Relaxed point defects in Ag2CdSiSe4 (I-42m)

Each is one defect in a periodic cell, named by the atoms that it adds and removes. Nearby atoms may have rearranged, and its site needn't be the most stable one. Unless it was free, the lattice is the bulk crystal's, which may come from another functional.

One interstitial Si atom (Ag12Cd6Se24Si7, charge +3, atomic moments summing to 0.7 μB), loosely relaxed in r2SCAN:
49
Lattice="2.916 -8.7479 -6.0495 2.916 8.7479 -6.0495 8.7479 -2.916 6.0495" pbc="T T T"
Ag 8.56 -0.213 -9.172
Ag 5.858 2.864 -9.044
Ag 5.878 -3.057 -8.921
Se 7.153 1.25 -7.46
Se 4.435 4.45 -7.518
Se 4.588 -1.31 -7.423
Se 10.296 -1.224 -7.426
Se 7.215 -4.61 -7.332
Cd 2.964 -8.667 -6.069
Si 5.731 5.666 -6.107
Si 5.8 -5.798 -5.986
Cd 2.936 -2.832 -5.994
Cd 8.655 -2.809 -5.985
Si 5.86 0.013 -6.038
Si 11.616 0.035 -6.032
Se 10.572 -4.288 -4.746
Se 12.987 -1.228 -4.707
Se 4.586 1.33 -4.658
Se 10.35 1.336 -4.661
Se 7.2 4.554 -4.695
Se 4.377 6.942 -4.73
Se 4.479 -4.516 -4.648
Se 7.068 -1.252 -4.562
Se 6.958 -6.972 -4.363
Ag 9.318 -6.19 -3.483
Ag 3.137 -0.134 -3.095
Ag 5.834 3.004 -3.09
Ag 5.96 -3.087 -3.001
Ag 11.893 -2.808 -2.961
Ag 8.668 0.135 -3.037
Se 10.12 4.485 -1.674
Se 7.7 -4.387 -1.568
Se 10.042 -1.576 -1.564
Se 4.18 -1.832 -1.41
Se 1.866 1.483 -1.375
Se 10.094 -7.458 -1.323
Se 7.516 1.741 -1.239
Si 8.883 -2.984 -0.227
Si 8.912 3.29 -0.219
Cd 5.894 -5.822 -0.134
Cd 11.689 -0.146 -0.084
Cd 4.791 -0.541 0.745
Si 7.726 1.005 1.036
Se 7.565 -1.396 1.165
Se 10.002 1.747 1.223
Se 10.032 -4.091 1.377
Ag 5.724 -2.517 2.835
Ag 8.785 -5.812 2.934
Ag 8.481 -0.599 3.539

One interstitial Si atom (Ag12Cd6Se24Si7, charge +1, atomic moments summing to 0.6 μB), loosely relaxed in r2SCAN:
49
Lattice="2.916 -8.7479 -6.0495 2.916 8.7479 -6.0495 8.7479 -2.916 6.0495" pbc="T T T"
Ag 5.821 -2.842 -9.354
Se 7.005 -4.518 -7.663
Se 4.691 -1.241 -7.542
Se 7.235 1.347 -7.397
Se 4.535 4.571 -7.351
Se 10.365 -1.314 -7.094
Si 5.681 -5.797 -6.305
Si 5.906 0.028 -6.074
Cd 3.18 -2.695 -5.974
Cd 2.911 2.869 -6.037
Cd 8.459 -3.214 -5.903
Si 11.675 0.013 -5.719
Se 6.951 -7.099 -4.927
Se 4.491 -4.581 -4.755
Se 7.168 -1.27 -4.651
Se 4.576 1.256 -4.674
Se 4.665 7.252 -4.653
Se 10.304 -4.643 -4.625
Se 7.212 4.66 -4.605
Se 13.072 -1.286 -4.51
Se 10.364 1.338 -4.445
Ag 8.604 -6.07 -3.125
Ag 5.832 -2.967 -3.124
Ag 11.694 -3.029 -3.143
Ag 2.889 -0.026 -3.064
Ag 5.863 2.963 -3.143
Si 8.676 -8.778 -2.938
Ag 6.021 -8.66 -2.921
Ag 2.979 -5.746 -2.886
Ag 8.72 -0.036 -2.893
Se 1.459 1.65 -1.614
Se 7.484 -4.3 -1.534
Se 4.221 -1.656 -1.47
Se 10.159 -1.7 -1.492
Se 7.381 1.65 -1.421
Se 9.99 4.247 -1.355
Se 9.967 -7.44 -1.155
Si 8.856 -3.037 -0.187
Si 2.966 -2.872 0.016
Cd 5.82 -0.055 -0.028
Cd 0.035 0.014 -0.024
Si 8.701 2.886 -0.026
Cd 5.907 -5.759 0.073
Se 7.541 -1.775 1.189
Se 10.057 -4.285 1.316
Se 9.956 1.57 1.367
Ag 8.447 0.014 2.938
Ag 8.802 -5.739 3.135
Ag 5.914 -2.7 3.113

Se in place of one Ag atom (Ag11Cd6Se25Si6, charge +1), loosely relaxed in r2SCAN:
48
Lattice="2.916 -8.7479 -6.0495 2.916 8.7479 -6.0495 8.7479 -2.916 6.0495" pbc="T T T"
Ag 5.854 -2.849 -9.03
Se 6.263 3.144 -8.3
Se 7.121 -4.573 -7.522
Se 10.26 -1.274 -7.511
Se 4.45 -1.246 -7.495
Se 4.557 4.445 -7.221
Se 7.24 1.254 -7.106
Si 5.791 -5.834 -6.147
Cd 8.724 -2.975 -6.109
Si 5.687 -0.111 -5.971
Se 4.465 -4.54 -4.824
Se 13.055 -1.091 -4.772
Se 7.072 -7.092 -4.717
Se 10.448 -4.497 -4.719
Se 7.086 -1.343 -4.675
Se 4.48 7.187 -4.692
Se 10.377 1.222 -4.65
Se 4.499 1.257 -4.596
Se 7.134 4.615 -4.516
Ag 11.813 -2.76 -3.254
Ag 8.722 -5.731 -3.182
Ag 5.736 -8.633 -3.056
Ag 5.751 -3.012 -3.092
Ag 2.867 -0.108 -3.025
Ag 8.741 -0.064 -3.029
Ag 11.763 2.76 -3.039
Ag 5.873 2.855 -3.022
Se 9.899 -7.454 -1.557
Se 10.036 -1.745 -1.475
Se 1.616 1.615 -1.5
Se 10.121 4.111 -1.458
Se 7.429 -4.216 -1.439
Se 4.218 -1.661 -1.38
Se 7.478 1.576 -1.394
Cd 11.534 -5.894 -0.159
Cd 11.582 -11.585 -0.092
Si 8.708 -8.77 -0.098
Si 8.729 -2.959 -0.032
Cd 5.822 -0.003 0.019
Si 8.773 2.897 -0.041
Si 2.987 -2.832 0.127
Cd 11.435 -0.215 0.126
Cd 5.989 -5.644 0.24
Se 10.014 -4.273 1.348
Se 7.482 -1.64 1.36
Se 10.076 1.667 1.396
Ag 8.739 0.039 2.979
Ag 5.942 -2.851 3.13

Se in place of one Si atom (Ag12Cd6Se25Si5, charge +1, atomic moments summing to 0.7 μB), relaxed in r2SCAN:
48
Lattice="2.916 -8.7479 -6.0495 2.916 8.7479 -6.0495 8.7479 -2.916 6.0495" pbc="T T T"
Ag 5.826 -2.905 -9.192
Se 7.139 1.498 -7.716
Se 4.441 -1.403 -7.611
Se 10.327 -1.309 -7.457
Se 7.058 -4.479 -7.449
Se 4.506 4.53 -7.416
Si 5.837 -5.843 -6.058
Si 11.612 -0.016 -6.06
Cd 8.76 -2.953 -6.035
Cd 14.56 -2.931 -6.019
Se 5.862 -0.017 -6.042
Cd 2.944 2.906 -5.967
Si 5.831 5.814 -6.038
Se 7.176 -7.103 -4.706
Se 10.367 -4.585 -4.673
Se 4.603 -4.467 -4.692
Se 12.928 -1.267 -4.662
Se 10.325 1.296 -4.691
Se 7.126 4.508 -4.678
Se 4.589 7.145 -4.656
Se 7.23 -1.379 -4.461
Se 4.544 1.351 -4.436
Ag 2.861 -5.631 -3.169
Ag 11.637 -2.928 -3.09
Ag 5.883 -8.675 -3.041
Ag 8.761 -5.85 -3.009
Ag 2.859 0.008 -2.965
Ag 11.645 2.877 -3.031
Ag 8.716 5.801 -3.015
Ag 5.865 -2.943 -2.921
Ag 8.86 -0.037 -2.937
Ag 5.848 3.027 -2.903
Se 10.001 -7.517 -1.413
Se 7.528 -4.212 -1.383
Se 4.186 -1.647 -1.391
Se 1.582 1.641 -1.366
Se 7.482 1.61 -1.414
Se 10.045 4.2 -1.389
Se 10.12 -1.659 -1.322
Cd 5.829 -5.824 -0.076
Cd 11.596 -5.872 -0.049
Si 8.778 -2.922 0.042
Cd 5.852 -0.029 -0.034
Si 8.758 2.903 -0.01
Se 10.057 -4.235 1.419
Se 7.441 -1.658 1.398
Se 10.006 1.602 1.401
Ag 8.724 -0.045 3.008

Ag in place of one Se atom (Ag13Cd6Se23Si6, charge +1), relaxed in r2SCAN:
48
Lattice="2.916 -8.7479 -6.0495 2.916 8.7479 -6.0495 8.7479 -2.916 6.0495" pbc="T T T"
Ag 5.758 -2.947 -8.995
Ag 7.148 1.32 -7.682
Se 7.119 -4.597 -7.489
Se 4.541 -1.243 -7.464
Se 10.23 -1.237 -7.43
Se 4.58 4.395 -7.411
Si 5.821 -5.848 -6.087
Si 5.851 0.039 -6.053
Si 5.833 5.783 -6.052
Cd 8.677 -2.973 -6.049
Se 4.608 -4.471 -4.702
Se 10.391 -4.522 -4.696
Se 7.104 -1.302 -4.675
Se 12.87 -1.336 -4.688
Se 10.347 1.288 -4.665
Se 4.459 7.018 -4.681
Se 7.16 -7.039 -4.65
Se 4.487 1.212 -4.634
Se 7.102 4.498 -4.641
Ag 6.014 -8.9 -3.334
Ag 2.779 -5.607 -3.322
Ag 5.818 2.813 -3.063
Ag 8.859 -5.793 -3.001
Ag 5.836 -2.863 -2.976
Ag 11.595 -2.923 -2.982
Ag 2.826 -0.071 -3.001
Ag 8.705 -0.016 -3.044
Ag 11.708 2.813 -2.958
Ag 8.633 5.846 -2.936
Se 10.05 -7.514 -1.418
Se 7.467 -4.211 -1.426
Se 4.176 -1.635 -1.36
Se 9.98 -1.628 -1.369
Se 1.588 1.607 -1.385
Se 7.441 1.598 -1.386
Se 10.022 4.175 -1.438
Cd 11.645 -5.815 -0.061
Si 8.711 -8.732 -0.03
Si 8.724 -2.935 0.025
Cd 5.838 -0.02 0.03
Si 8.741 2.898 -0.017
Cd 11.624 5.8 -0.029
Cd 5.899 -5.753 0.051
Cd 11.618 -0.069 0.053
Se 10.002 -4.265 1.385
Se 7.404 -1.697 1.428
Se 10.038 1.633 1.384
Ag 8.76 -0.04 2.946

Ag in place of one Se atom (Ag13Cd6Se23Si6, charge +3), relaxed in r2SCAN:
48
Lattice="2.916 -8.7479 -6.0495 2.916 8.7479 -6.0495 8.7479 -2.916 6.0495" pbc="T T T"
Ag 6.048 -3.036 -9.304
Ag 4.623 1.363 -7.917
Se 10.331 -1.311 -7.568
Se 7.107 -4.475 -7.463
Se 4.964 -1.228 -7.353
Se 4.678 4.2 -7.408
Si 5.811 -5.767 -6.077
Cd 8.807 -2.967 -6.138
Si 5.925 5.692 -6.095
Cd 2.89 2.885 -5.822
Si 5.527 -0.547 -5.263
Se 10.557 -4.444 -4.76
Se 4.583 -4.314 -4.755
Se 10.352 1.28 -4.79
Se 4.628 7.08 -4.809
Se 7.23 -6.871 -4.669
Se 12.728 -1.445 -4.737
Se 7.587 -1.048 -4.621
Se 7.111 4.367 -4.648
Se 4.525 1.19 -4.308
Ag 2.546 -5.448 -3.739
Ag 6.376 -8.981 -3.582
Ag 5.86 -2.456 -3.31
Ag 8.914 -5.518 -3.04
Ag 11.836 2.576 -3.016
Ag 8.742 5.635 -2.954
Ag 2.625 -0.094 -2.909
Ag 9.111 0.204 -2.77
Ag 5.898 2.913 -2.811
Ag 11.414 -3.648 -2.487
Se 9.953 -7.462 -1.554
Se 7.448 -3.944 -1.584
Se 10.196 4.036 -1.463
Se 4.188 -1.683 -1.443
Se 10.187 -1.651 -1.315
Se 7.502 1.559 -1.302
Se 1.551 1.694 -1.34
Cd 11.535 -5.845 -0.17
Si 8.724 -8.763 -0.14
Cd 11.622 5.81 -0.054
Si 8.733 -2.859 -0.001
Si 8.857 2.865 -0.01
Cd 5.752 -0.007 0.051
Cd 6.269 -5.397 0.206
Se 9.957 -4.284 1.329
Se 7.366 -1.702 1.4
Se 10.014 1.599 1.508
Ag 8.656 -0.106 2.978

Ag in place of one Se atom (Ag13Cd6Se23Si6, charge -1), relaxed in r2SCAN:
48
Lattice="2.916 -8.7479 -6.0495 2.916 8.7479 -6.0495 8.7479 -2.916 6.0495" pbc="T T T"
Ag 5.832 -2.683 -9.145
Se 7.049 -4.535 -7.614
Se 10.029 -1.104 -7.484
Se 4.29 -1.478 -7.388
Se 4.753 4.326 -7.416
Ag 7.267 0.925 -7.111
Si 5.785 -5.851 -6.229
Cd 8.568 -2.931 -6.078
Si 11.526 -0.061 -6.059
Cd 14.554 -2.912 -6.018
Si 5.631 -0.227 -5.952
Cd 3.016 2.859 -5.951
Si 5.827 5.792 -5.977
Se 7.172 -7.158 -4.971
Se 4.335 -4.712 -4.883
Se 10.413 -4.448 -4.77
Se 12.958 -1.181 -4.691
Se 10.341 1.323 -4.655
Se 7.194 4.542 -4.616
Se 4.676 7.238 -4.646
Se 6.938 -1.527 -4.486
Se 4.382 1.087 -4.485
Ag 8.736 -5.749 -3.23
Ag 8.709 -0.103 -3.155
Ag 5.806 2.849 -3.156
Ag 5.594 -3.221 -3.089
Ag 11.74 -2.825 -3.036
Ag 2.748 -0.248 -2.928
Ag 11.712 2.665 -2.808
Ag 8.565 5.97 -2.841
Ag 6.434 -7.271 -2.526
Ag 4.143 -5.541 -2.407
Se 9.821 -7.577 -1.549
Se 7.609 -4.076 -1.464
Se 1.537 1.599 -1.515
Se 7.488 1.627 -1.474
Se 10.048 4.231 -1.469
Se 4.217 -1.749 -1.388
Se 10.098 -1.533 -1.351
Cd 5.909 -5.721 -0.198
Cd 5.953 -0.126 -0.153
Cd 11.347 -5.97 -0.12
Si 8.754 2.933 -0.072
Si 8.823 -2.869 0.014
Se 10.082 1.705 1.337
Se 9.905 -4.326 1.415
Se 7.44 -1.677 1.418
Ag 8.754 0.068 2.902

Ag in place of one Se atom (Ag13Cd6Se23Si6, charge -3), relaxed in r2SCAN:
48
Lattice="2.916 -8.7479 -6.0495 2.916 8.7479 -6.0495 8.7479 -2.916 6.0495" pbc="T T T"
Ag 5.664 -2.307 -9.198
Ag 6.37 0.632 -8.074
Se 7.081 -4.403 -7.731
Se 10.063 -1.182 -7.626
Se 4.746 4.246 -7.555
Se 4.143 -1.548 -7.175
Cd 8.365 2.474 -6.616
Si 5.922 -5.713 -6.269
Cd 8.594 -2.87 -6.109
Si 11.374 0.023 -6.122
Cd 2.971 2.876 -6.01
Si 5.926 5.591 -6.042
Si 5.649 -0.146 -5.946
Se 4.643 -4.326 -4.976
Se 7.35 -6.92 -4.928
Cd 3.644 -7.977 -4.78
Se 10.472 -4.369 -4.759
Se 10.101 1.407 -4.815
Se 7.353 4.292 -4.809
Se 12.804 -0.931 -4.669
Se 4.852 6.987 -4.633
Se 7.044 -1.367 -4.503
Se 4.439 1.197 -4.461
Ag 8.831 -5.549 -3.1
Ag 12.255 -2.954 -3.143
Ag 5.923 2.947 -3.069
Ag 8.87 -0.068 -2.993
Ag 5.979 -7.803 -2.883
Ag 5.869 -3.16 -2.903
Ag 2.774 -0.082 -2.888
Ag 8.585 5.687 -2.878
Ag 4.085 -5.642 -2.845
Ag 11.503 2.571 -2.825
Se 9.795 -7.599 -1.593
Se 4.202 -1.762 -1.425
Se 7.47 1.573 -1.383
Se 10.127 -1.706 -1.327
Se 1.571 1.609 -1.263
Se 10.132 4.23 -1.32
Se 7.518 -4.274 -1.238
Cd 5.845 -0.15 -0.078
Si 8.781 2.95 -0.066
Cd 11.121 -6.031 0.01
Si 8.759 -2.919 0.074
Se 10.088 1.706 1.397
Se 7.408 -1.668 1.471
Se 9.855 -4.284 1.581
Ag 8.848 -0.021 2.975

Ag in place of one Se atom (Ag13Cd6Se23Si6, charge +2, atomic moments summing to 0.6 μB), relaxed in r2SCAN:
48
Lattice="2.916 -8.7479 -6.0495 2.916 8.7479 -6.0495 8.7479 -2.916 6.0495" pbc="T T T"
Ag 5.921 -2.935 -9.142
Ag 4.577 1.431 -7.923
Se 7.108 -4.525 -7.492
Se 10.306 -1.283 -7.536
Se 4.903 -1.138 -7.433
Se 4.674 4.247 -7.404
Si 5.827 -5.809 -6.092
Cd 8.69 -2.92 -6.123
Cd 2.85 2.881 -5.825
Si 5.192 -0.79 -5.113
Se 4.605 -4.353 -4.794
Se 10.503 -4.42 -4.822
Se 4.583 7.026 -4.767
Se 7.233 -6.898 -4.652
Se 12.758 -1.442 -4.738
Se 7.437 -1.049 -4.716
Se 10.394 1.266 -4.728
Se 7.132 4.416 -4.625
Se 4.642 1.352 -4.494
Ag 2.553 -5.413 -3.729
Ag 6.346 -9.018 -3.594
Ag 5.904 -2.585 -3.204
Ag 2.869 0.018 -3.07
Ag 8.971 -5.568 -3.045
Ag 11.879 2.647 -3.021
Ag 8.956 0.076 -2.878
Ag 8.743 5.71 -2.932
Ag 5.942 2.897 -2.809
Ag 11.354 -3.683 -2.524
Se 10.008 -7.475 -1.523
Se 7.492 -4.027 -1.529
Se 10.176 4.051 -1.475
Se 4.206 -1.658 -1.404
Se 1.618 1.596 -1.357
Se 10.154 -1.645 -1.341
Se 7.526 1.538 -1.312
Cd 11.623 -5.766 -0.222
Si 8.738 -8.757 -0.124
Si 3.013 -3.03 -0.032
Si 8.763 -2.873 0.011
Si 8.84 2.878 -0.019
Cd 11.643 5.789 -0.043
Cd 5.785 -0.009 0.071
Cd 6.275 -5.429 0.278
Se 10.021 -4.257 1.345
Se 7.419 -1.691 1.418
Se 10.025 1.638 1.495
Ag 8.748 -0.109 3.012

Ag in place of one Se atom (Ag13Cd6Se23Si6, charge -2, atomic moments summing to 0.6 μB), loosely relaxed in r2SCAN:
48
Lattice="2.916 -8.7479 -6.0495 2.916 8.7479 -6.0495 8.7479 -2.916 6.0495" pbc="T T T"
Ag 5.742 -2.382 -9.167
Ag 6.298 0.581 -8.068
Se 7.123 -4.391 -7.677
Se 10.111 -1.202 -7.634
Se 4.685 4.294 -7.565
Se 4.302 -1.451 -7.175
Cd 8.2 2.344 -6.59
Si 5.938 -5.696 -6.235
Si 11.405 0.038 -6.154
Cd 8.653 -2.856 -6.066
Si 5.888 5.627 -6.067
Cd 2.943 2.853 -6.029
Si 5.736 -0.078 -5.812
Se 7.348 -6.902 -4.873
Se 4.645 -4.301 -4.948
Se 10.063 1.385 -4.88
Se 7.292 4.278 -4.86
Cd 3.582 -7.97 -4.842
Se 10.519 -4.359 -4.732
Se 12.805 -0.854 -4.616
Se 4.851 7.039 -4.621
Se 7.074 -1.38 -4.436
Se 4.416 1.215 -4.418
Ag 8.865 -5.519 -3.094
Ag 12.272 -2.919 -3.139
Ag 5.897 -7.931 -2.954
Ag 8.898 -0.045 -2.958
Ag 5.928 2.949 -3.044
Ag 3.961 -5.689 -2.889
Ag 5.846 -3.19 -2.86
Ag 2.72 -0.087 -2.874
Ag 11.464 2.643 -2.918
Ag 8.616 5.643 -2.943
Se 9.836 -7.581 -1.614
Se 10.113 -1.758 -1.35
Se 4.19 -1.738 -1.425
Se 7.483 1.586 -1.363
Se 1.581 1.643 -1.251
Se 10.148 4.253 -1.315
Se 7.466 -4.356 -1.231
Cd 11.209 -6.002 -0.052
Cd 5.844 -0.126 -0.06
Si 8.81 2.959 -0.06
Si 8.724 -2.964 0.039
Se 7.411 -1.693 1.449
Se 10.113 1.7 1.397
Se 9.893 -4.306 1.517
Ag 8.854 -0.037 2.941

Ag in place of one Cd atom (Ag13Cd5Se24Si6, charge -1), relaxed in r2SCAN:
48
Lattice="2.916 -8.7479 -6.0495 2.916 8.7479 -6.0495 8.7479 -2.916 6.0495" pbc="T T T"
Ag 5.857 -2.904 -9.106
Ag 8.72 -0.044 -9.112
Se 4.537 -1.297 -7.451
Se 7.112 1.282 -7.465
Se 7.13 -4.531 -7.447
Se 10.369 -1.267 -7.441
Se 4.548 4.53 -7.442
Si 5.835 -5.844 -6.074
Cd 8.77 -2.921 -6.066
Si 5.833 -0.004 -6.063
Cd 8.74 2.897 -6.058
Si 11.67 -0.004 -6.02
Si 5.831 5.821 -6.026
Se 7.12 -7.117 -4.651
Se 10.381 -4.552 -4.663
Se 4.562 -4.537 -4.668
Se 7.137 -1.277 -4.67
Se 12.959 -1.282 -4.686
Se 4.541 1.28 -4.671
Se 10.378 1.318 -4.656
Se 7.151 4.53 -4.66
Se 4.544 7.107 -4.696
Ag 2.894 -5.82 -3.058
Ag 11.687 -2.885 -3.063
Ag 8.764 -5.838 -3.025
Ag 5.846 -2.907 -3.039
Ag 2.902 0.045 -2.993
Ag 8.766 0.024 -3.022
Ag 5.836 2.918 -3.037
Ag 11.649 2.943 -2.991
Ag 8.757 5.818 -2.989
Se 10.035 -7.468 -1.391
Se 7.46 -4.21 -1.393
Se 4.201 -1.648 -1.397
Se 10.035 -1.642 -1.393
Se 1.617 1.619 -1.352
Se 7.422 1.594 -1.382
Se 10.025 4.198 -1.368
Cd 11.659 -5.85 -0.005
Si 8.746 -2.922 0.01
Cd 5.801 -0.025 0.014
Cd 11.655 0.006 -0.009
Si 8.745 2.909 -0.03
Ag 11.648 5.812 0.004
Se 10.047 -4.203 1.396
Se 7.464 -1.633 1.403
Se 10.027 1.621 1.382
Ag 8.798 -0.015 3.043

Cd in place of one Se atom (Ag12Cd7Se23Si6, charge +2), relaxed in r2SCAN:
48
Lattice="2.916 -8.7479 -6.0495 2.916 8.7479 -6.0495 8.7479 -2.916 6.0495" pbc="T T T"
Ag 5.807 -2.916 -9.029
Cd 7.168 1.354 -7.624
Se 7.121 -4.576 -7.504
Se 4.52 -1.274 -7.461
Se 10.22 -1.22 -7.414
Se 4.611 4.395 -7.389
Si 5.832 -5.828 -6.093
Cd 8.71 -3.016 -6.069
Si 5.862 5.804 -6.045
Si 5.688 -0.126 -5.894
Se 7.172 -7.021 -4.666
Se 10.434 -4.493 -4.686
Se 4.632 -4.434 -4.709
Se 7.137 -1.317 -4.651
Se 12.907 -1.299 -4.69
Se 4.494 7.059 -4.69
Se 4.452 1.21 -4.576
Se 10.343 1.285 -4.634
Se 7.095 4.498 -4.609
Ag 6.045 -8.87 -3.326
Ag 2.8 -5.553 -3.323
Ag 8.898 -5.813 -3.053
Ag 11.638 -2.87 -3.001
Ag 8.71 -0.003 -2.993
Ag 5.826 2.807 -3.025
Ag 11.746 2.809 -2.952
Ag 5.859 -2.901 -2.942
Ag 2.771 -0.08 -2.923
Ag 8.632 5.859 -2.91
Se 7.577 -4.174 -1.459
Se 10.037 -7.516 -1.432
Se 4.212 -1.632 -1.359
Se 10.039 -1.593 -1.365
Se 7.458 1.618 -1.364
Se 1.573 1.659 -1.386
Se 10.052 4.186 -1.449
Si 8.715 -8.717 -0.022
Cd 11.602 -5.859 -0.049
Si 8.781 -2.89 0.029
Cd 5.863 -0.007 0.038
Si 8.772 2.923 -0.014
Cd 11.613 -0.019 0.067
Cd 6.131 -5.511 0.234
Se 10.031 -4.249 1.392
Se 7.413 -1.704 1.424
Se 10.048 1.662 1.407
Ag 8.743 -0.027 2.916
Cd 8.723 -2.929 6.001

Cd in place of one Se atom (Ag12Cd7Se23Si6, charge -2), loosely relaxed in r2SCAN:
48
Lattice="2.916 -8.7479 -6.0495 2.916 8.7479 -6.0495 8.7479 -2.916 6.0495" pbc="T T T"
Cd 5.903 0.081 -11.694
Ag 5.814 -2.588 -9.096
Cd 6.186 0.405 -8.725
Se 7.065 -4.538 -7.596
Se 10.049 -1.157 -7.542
Se 4.781 4.291 -7.509
Se 4.216 -1.547 -7.257
Cd 8.577 2.714 -6.385
Si 5.808 -5.837 -6.185
Cd 8.588 -2.919 -6.065
Si 5.739 -0.074 -6.103
Si 11.407 0.032 -6.076
Cd 2.992 2.912 -5.999
Si 5.975 5.659 -6.042
Se 7.123 -7.157 -4.858
Se 4.472 -4.561 -4.851
Se 10.392 -4.451 -4.704
Se 12.818 -1.066 -4.685
Se 10.24 1.424 -4.686
Se 7.342 4.426 -4.68
Se 4.8 7.044 -4.675
Se 6.997 -1.379 -4.584
Se 4.478 1.204 -4.575
Ag 8.667 -5.791 -3.183
Ag 8.75 -0.078 -3.103
Ag 5.864 2.914 -3.119
Ag 5.81 -3.194 -3.02
Ag 11.863 -2.876 -3.014
Ag 2.875 -0.086 -2.935
Ag 11.68 2.726 -2.804
Ag 8.656 5.873 -2.848
Ag 5.965 -7.701 -2.489
Ag 4.072 -5.693 -2.502
Se 9.819 -7.577 -1.537
Se 7.572 -4.204 -1.352
Se 4.271 -1.742 -1.441
Se 1.533 1.574 -1.403
Se 7.517 1.659 -1.417
Se 10.091 -1.578 -1.348
Se 10.143 4.298 -1.303
Cd 5.887 -0.059 -0.11
Cd 11.247 -6.026 0.018
Si 8.782 -2.887 0.022
Si 8.777 2.975 -0.012
Se 7.427 -1.636 1.41
Se 10.094 1.712 1.391
Se 9.928 -4.234 1.5
Ag 8.788 0.028 2.948

Cd in place of one Se atom (Ag12Cd7Se23Si6, charge -1, atomic moments summing to 0.5 μB), relaxed in r2SCAN:
48
Lattice="2.916 -8.7479 -6.0495 2.916 8.7479 -6.0495 8.7479 -2.916 6.0495" pbc="T T T"
Cd 5.827 0.019 -11.983
Ag 5.779 -2.464 -9.142
Cd 6.442 0.51 -8.355
Se 7.002 -4.49 -7.611
Se 10.05 -1.18 -7.513
Se 4.745 4.325 -7.483
Se 4.18 -1.596 -7.249
Cd 8.628 2.776 -6.263
Si 5.785 -5.824 -6.201
Cd 8.585 -2.965 -6.062
Si 11.483 -0.069 -6.073
Si 5.646 -0.201 -6.017
Cd 2.962 2.882 -6.015
Si 5.875 5.745 -6.031
Se 7.122 -7.152 -4.902
Se 4.427 -4.595 -4.839
Se 10.385 -4.481 -4.695
Se 12.961 -1.136 -4.674
Se 10.287 1.302 -4.675
Se 7.217 4.491 -4.658
Se 4.728 7.214 -4.667
Se 7.01 -1.4 -4.556
Se 4.501 1.212 -4.573
Ag 8.627 -5.822 -3.16
Ag 11.992 -2.948 -3.078
Ag 5.762 -3.177 -3.038
Ag 2.875 -0.093 -2.981
Ag 8.769 -0.11 -3.032
Ag 5.826 2.941 -3.042
Ag 11.674 2.695 -2.865
Ag 8.626 5.926 -2.912
Ag 6.172 -7.533 -2.455
Ag 4.144 -5.584 -2.426
Se 9.825 -7.628 -1.546
Se 1.546 1.605 -1.474
Se 7.541 -4.199 -1.357
Se 4.228 -1.732 -1.431
Se 10.129 -1.653 -1.374
Se 7.494 1.635 -1.432
Se 10.062 4.249 -1.415
Cd 5.89 -0.084 -0.124
Cd 11.201 -6.066 0.031
Si 8.787 -2.898 0.015
Si 8.751 2.954 -0.03
Se 7.444 -1.632 1.396
Se 10.121 1.74 1.359
Se 9.916 -4.253 1.496
Ag 8.814 0.061 2.886

Cd in place of one Ag atom (Ag11Cd7Se24Si6, charge +1), relaxed in r2SCAN:
48
Lattice="2.916 -8.7479 -6.0495 2.916 8.7479 -6.0495 8.7479 -2.916 6.0495" pbc="T T T"
Ag 5.837 -2.934 -9.062
Se 7.146 1.271 -7.455
Se 4.507 4.543 -7.45
Se 7.096 -4.554 -7.413
Se 4.541 -1.301 -7.449
Se 10.381 -1.299 -7.423
Cd 2.94 8.682 -6.078
Si 5.831 -5.868 -6.036
Cd 8.743 -2.934 -6.044
Si 5.796 -0.003 -6.045
Se 10.381 -4.544 -4.66
Se 7.131 -1.259 -4.682
Se 12.952 -1.324 -4.658
Se 4.544 1.309 -4.661
Se 7.132 4.523 -4.662
Se 4.552 7.072 -4.663
Se 7.122 -7.127 -4.639
Se 4.56 -4.504 -4.641
Se 10.376 1.275 -4.649
Ag 5.857 -8.794 -3.056
Cd 2.917 -5.828 -3.029
Ag 8.77 -5.829 -3.027
Ag 5.878 -2.854 -3.007
Ag 11.646 -2.944 -3.005
Ag 2.911 0.034 -3.018
Ag 8.726 0.02 -3.008
Ag 5.822 2.936 -3.008
Se 10.048 -7.471 -1.393
Se 7.466 -4.21 -1.406
Se 4.195 -1.623 -1.401
Se 10.016 -1.634 -1.41
Se 1.598 1.627 -1.375
Se 7.44 1.633 -1.388
Se 10.021 4.202 -1.402
Si 8.746 -8.73 -0.006
Cd 5.873 -5.816 0.011
Cd 11.622 -5.806 -0.016
Si 2.953 -2.928 -0.001
Si 8.741 -2.915 0
Cd 5.833 -0.009 0.003
Cd 11.608 -0.038 0.013
Si 8.745 2.91 0
Se 10.042 -4.184 1.398
Se 7.459 -1.627 1.39
Se 10.046 1.636 1.39
Ag 8.721 -5.802 2.991
Ag 5.831 -2.9 3.014
Ag 8.76 0.005 3.001
